Relaxed structures from a DFT study of interstitial F in amorphous In-Ga-Zn oxide (In:Ga:Zn = 1:3:2)

They can include metastable forms and reference structures, such as a clean host or a free molecule. Learned potentials proposed many of the starting structures, and made any amorphous part.

A periodic cell (FGa36In12O96Zn24, charge -1), relaxed in r2SCAN:
169
Lattice="12.777 0 0 0 12.777 0 0 0 12.777" pbc="T T T"
O 7.433 0.751 0.017
O 10.2 9.005 0.03
O 10.346 1.146 0.335
Ga 6.821 2.496 0.3
O 2.78 7.226 0.282
O 0.497 9.471 0.336
O 8.777 11.233 0.356
O 0.582 12.652 0.423
O 5.171 8.377 0.738
Ga 2.386 5.235 0.818
O 3.139 10.16 1.022
O 3.661 0.981 1.055
O 1.483 3.176 1.124
Zn 1.296 10.993 1.196
O 9.79 6.288 1.289
O 5.803 11.378 1.34
Ga 7.433 12.177 1.264
Zn 8.248 5.082 1.382
In 11.765 5.727 1.388
Zn 1.715 1.072 1.465
Ga 6.8 7.834 1.58
Ga 3.498 8.459 1.592
O 6.61 5.994 1.699
O 3.811 4.708 1.812
Zn 11.424 0.514 1.892
Zn 4.187 2.769 1.927
O 1.004 5.871 1.917
In 9.789 9.885 1.925
O 6.165 2.553 2.018
O 11.322 11.37 2.209
In 4.038 11.961 2.292
O 8.047 8.907 2.538
O 11.482 3.962 2.599
Ga 0.432 3.316 2.653
O 0.253 1.469 2.806
O 8.591 3.824 2.788
O 1.947 12.076 2.814
O 8.07 11.928 2.948
In 4.985 5.895 3.142
O 3.293 7.491 3.11
O 10.216 1.236 3.274
O 11.249 8.949 3.257
Ga 10.099 3.007 3.389
Ga 7.011 3.219 3.511
O 6.004 7.805 3.53
O 3.355 2.393 3.692
O 3.81 10.335 3.674
O 5.235 0.037 3.845
Ga 11.835 10.64 3.819
In 1.495 6.416 3.941
O 12.113 6.432 4.131
Ga 6.676 11.773 4.142
O 1.042 4.134 4.173
O 5.908 4.437 4.303
Zn 0.959 0.765 4.419
Ga 7.52 8.628 4.412
Zn 4.527 8.762 4.363
Zn 9.331 12.77 4.356
Ga 2.373 11.088 4.506
Ga 2.784 3.763 4.724
Ga 10.821 7.861 4.719
O 0.651 10.393 4.661
O 7.726 2.269 4.916
O 3.384 5.491 4.866
Zn 4.195 1.21 4.987
O 9.243 8.986 4.997
O 10.672 11.479 5.034
O 6.547 10.167 5.079
O 10.335 3.539 5.186
Ga 11.452 5.071 5.234
O 2.515 0.081 5.385
O 10.037 6.295 5.424
O 7.718 12.47 5.554
O 1.533 7.391 5.784
O 12.557 1.347 5.87
O 7.311 7.462 5.998
Ga 8.788 3.208 6.163
Zn 5.998 4.435 6.219
O 4.489 8.195 6.181
Zn 0.73 9.099 6.164
Ga 10.064 10.207 6.226
O 5.309 2.237 6.29
O 11.413 8.822 6.345
O 2.763 10.499 6.304
O 2.418 3.165 6.436
Ga 6.882 1.172 6.456
Ga 8.691 6.413 6.649
Ga 0.612 2.819 6.669
O 12.449 4.435 6.68
O 7.919 4.727 6.693
In 3.186 6.575 6.812
Ga 6.955 10.938 6.832
Ga 5.988 7.722 7.227
Ga 2.435 12.163 7.214
Ga 11.984 0.436 7.445
O 8.238 1.979 7.425
O 5.174 5.81 7.378
O 8.648 10.465 7.398
Ga 3.88 9.595 7.482
O 6.212 12.501 7.57
Zn 3.938 2.732 7.68
O 5.814 9.724 7.808
O 0.705 12.119 7.787
O 11.068 11.486 7.894
O 3.234 0.875 8.096
O 9.511 7.041 8.133
O 0.718 9.252 8.102
Zn 11.168 8.009 8.23
O 0.391 2.021 8.345
Zn 0.289 5.217 8.288
O 10.723 1.411 8.429
O 3.189 8.185 8.405
O 2.045 5.96 8.552
O 3.449 11.085 8.668
Ga 12.607 10.713 8.76
Zn 4.751 12.543 8.796
O 5.194 3.659 8.954
O 6.43 7.428 9.007
Ga 1.438 7.773 9.023
Zn 8.91 1.478 9.163
F 2.612 3.442 9.221
O 12.431 6.87 9.189
Ga 5.759 5.559 9.252
In 9.51 10.789 9.296
Zn 1.937 1.537 9.399
Ga 11.659 2.548 9.531
Zn 8.38 7.148 9.701
O 11.247 9.535 9.656
Zn 6.241 9.342 9.779
O 12.582 4.144 9.88
O 7.476 5.259 9.919
O 8.336 9.22 10.074
Zn 2.895 5.147 10.162
O 7.471 2.286 10.325
Ga 5.652 2.579 10.311
O 5.154 0.756 10.401
O 10.015 3.206 10.426
O 0.691 11.277 10.416
O 8.825 12.561 10.355
In 2.658 10.351 10.472
O 4.577 5.877 10.643
Ga 8.33 3.92 10.724
O 1.533 8.526 10.736
In 11.625 5.716 10.874
O 4.443 9.146 10.858
O 12.365 1.618 11.021
Zn 6.908 12.755 10.984
O 9.701 6.424 11.071
O 6.549 10.862 11.207
O 2.292 1.66 11.268
O 11.138 11.672 11.518
Ga 12.742 12.656 11.502
Zn 4.45 7.405 11.722
In 11.802 9.662 11.673
O 3.548 11.814 11.713
O 1.92 4.945 11.827
Ga 3.833 0.886 11.925
In 0.815 3.176 11.859
Zn 8.081 9.758 11.928
O 5.215 2.642 12.122
Ga 9.641 12.587 12.103
Zn 10.351 2.9 12.418
O 12.34 6.988 12.397
Ga 1.166 7.87 12.439
O 11.736 4.247 12.548
In 4.95 10.39 12.489
O 8.224 3.699 12.631
Ga 9.408 7.342 12.617
O 7.68 7.989 12.67

A periodic cell (FGa36In12O96Zn24, charge -1), relaxed in HSE06:
169
Lattice="12.777 0 0 0 12.777 0 0 0 12.777" pbc="T T T"
O 7.4 0.753 0.042
O 10.218 9.01 0.061
Ga 6.814 2.503 0.321
O 2.758 7.23 0.258
O 0.477 9.47 0.307
O 10.325 1.152 0.357
O 8.777 11.242 0.351
O 0.6 12.645 0.415
O 5.17 8.355 0.707
Ga 2.4 5.285 0.798
O 3.682 0.95 1.035
O 3.146 10.127 0.972
Zn 1.312 10.98 1.149
O 1.474 3.091 1.154
O 9.823 6.273 1.276
O 5.808 11.324 1.311
Ga 7.417 12.161 1.258
Zn 8.27 5.079 1.396
In 11.789 5.692 1.396
Zn 1.72 1.026 1.518
Ga 6.805 7.841 1.537
Ga 3.504 8.444 1.567
O 6.63 6.01 1.67
O 3.82 4.705 1.759
Zn 11.384 0.507 1.922
Zn 4.171 2.752 1.898
O 1.018 5.835 1.927
In 9.76 9.883 1.926
O 6.16 2.59 2.038
O 11.272 11.359 2.231
In 4.037 11.892 2.24
O 8.021 8.909 2.529
O 11.485 3.929 2.612
Ga 0.431 3.27 2.671
O 8.592 3.835 2.818
O 1.977 12.04 2.752
O 0.226 1.424 2.855
O 8.042 11.908 2.943
In 4.983 5.887 3.047
O 3.3 7.437 3.058
O 10.185 1.232 3.309
O 11.203 8.935 3.264
Ga 10.089 3.003 3.418
Ga 7.006 3.232 3.531
O 5.971 7.785 3.511
O 3.75 10.263 3.63
O 3.382 2.417 3.68
Ga 11.799 10.616 3.823
O 5.197 12.713 3.793
In 1.51 6.373 3.94
O 12.132 6.382 4.121
Ga 6.654 11.725 4.133
O 1.046 4.104 4.178
O 5.939 4.522 4.279
Ga 7.461 8.567 4.386
Zn 4.462 8.703 4.351
Zn 9.292 12.748 4.36
Zn 0.848 0.768 4.508
Ga 2.351 11.088 4.463
O 0.622 10.423 4.647
Ga 2.789 3.744 4.744
Ga 10.862 7.788 4.69
Zn 4.148 1.125 4.909
O 7.701 2.298 4.936
O 3.363 5.483 4.888
O 9.182 8.783 5.003
O 10.575 11.386 5.02
O 6.587 10.133 5.093
O 10.331 3.525 5.208
Ga 11.484 5.021 5.247
O 2.445 0.062 5.343
O 10.103 6.26 5.463
O 7.659 12.457 5.546
O 1.551 7.429 5.73
O 12.507 1.387 5.946
O 7.23 7.32 5.989
Zn 6.207 5.015 6.063
Zn 0.719 9.12 6.148
Ga 9.964 10.058 6.12
Ga 8.768 3.21 6.181
O 4.489 8.205 6.184
O 5.224 1.953 6.271
O 11.397 8.812 6.293
O 2.772 10.521 6.273
O 2.427 3.128 6.441
Ga 6.857 1.141 6.477
Ga 0.632 2.821 6.726
O 12.489 4.439 6.696
O 8.015 4.779 6.74
Ga 8.763 6.479 6.662
In 3.164 6.607 6.808
Ga 6.986 10.938 6.844
Ga 2.427 12.172 7.188
Ga 5.982 7.771 7.272
O 8.212 1.97 7.414
O 5.156 5.888 7.418
O 8.688 10.443 7.374
Ga 3.872 9.614 7.455
Ga 11.985 0.508 7.553
Zn 4.019 2.705 7.629
O 0.704 12.118 7.741
O 6.34 12.46 7.705
O 5.823 9.715 7.793
O 3.235 0.852 8.09
O 9.512 7.183 8.126
O 0.631 9.246 8.09
O 11.086 11.646 8.081
Zn 0.289 5.238 8.312
Zn 11.217 8.065 8.262
O 10.694 1.562 8.444
O 0.387 2.008 8.396
O 3.142 8.225 8.367
O 2.046 5.99 8.544
O 3.462 11.082 8.646
Ga 12.614 10.763 8.78
Zn 4.766 12.554 8.781
O 5.22 3.655 8.954
O 6.457 7.447 9.035
Ga 1.417 7.794 9.018
Zn 8.883 1.461 9.14
F 2.637 3.444 9.186
O 12.431 6.875 9.219
Ga 5.776 5.553 9.262
In 9.525 10.819 9.282
Zn 1.978 1.549 9.392
Ga 11.646 2.604 9.594
Zn 8.398 7.175 9.711
O 11.254 9.572 9.684
Zn 6.26 9.366 9.777
O 12.609 4.165 9.9
O 7.486 5.273 9.943
O 8.356 9.277 10.066
Zn 2.891 5.128 10.15
O 7.498 2.302 10.326
Ga 5.672 2.586 10.318
O 5.154 0.771 10.411
In 2.67 10.363 10.443
O 0.723 11.323 10.404
O 8.833 12.571 10.372
O 10.054 3.341 10.499
O 4.568 5.881 10.618
O 1.555 8.549 10.72
Ga 8.331 3.933 10.751
O 4.445 9.151 10.832
In 11.621 5.694 10.901
Zn 6.91 12.761 10.995
O 12.352 1.642 11.059
O 9.735 6.477 11.067
O 6.544 10.867 11.204
O 2.294 1.655 11.265
O 11.16 11.701 11.544
Ga 12.763 12.679 11.504
Zn 4.447 7.411 11.685
In 11.771 9.703 11.687
O 3.557 11.8 11.691
O 1.946 4.901 11.837
Ga 3.825 0.869 11.916
In 0.838 3.152 11.907
Zn 8.087 9.777 11.918
O 5.239 2.671 12.12
Ga 9.651 12.595 12.111
O 12.365 6.95 12.411
Ga 1.15 7.886 12.404
Zn 10.361 2.91 12.45
In 4.948 10.377 12.456
O 11.774 4.234 12.577
Ga 9.438 7.351 12.627
O 8.216 3.698 12.652
O 7.713 8.004 12.658
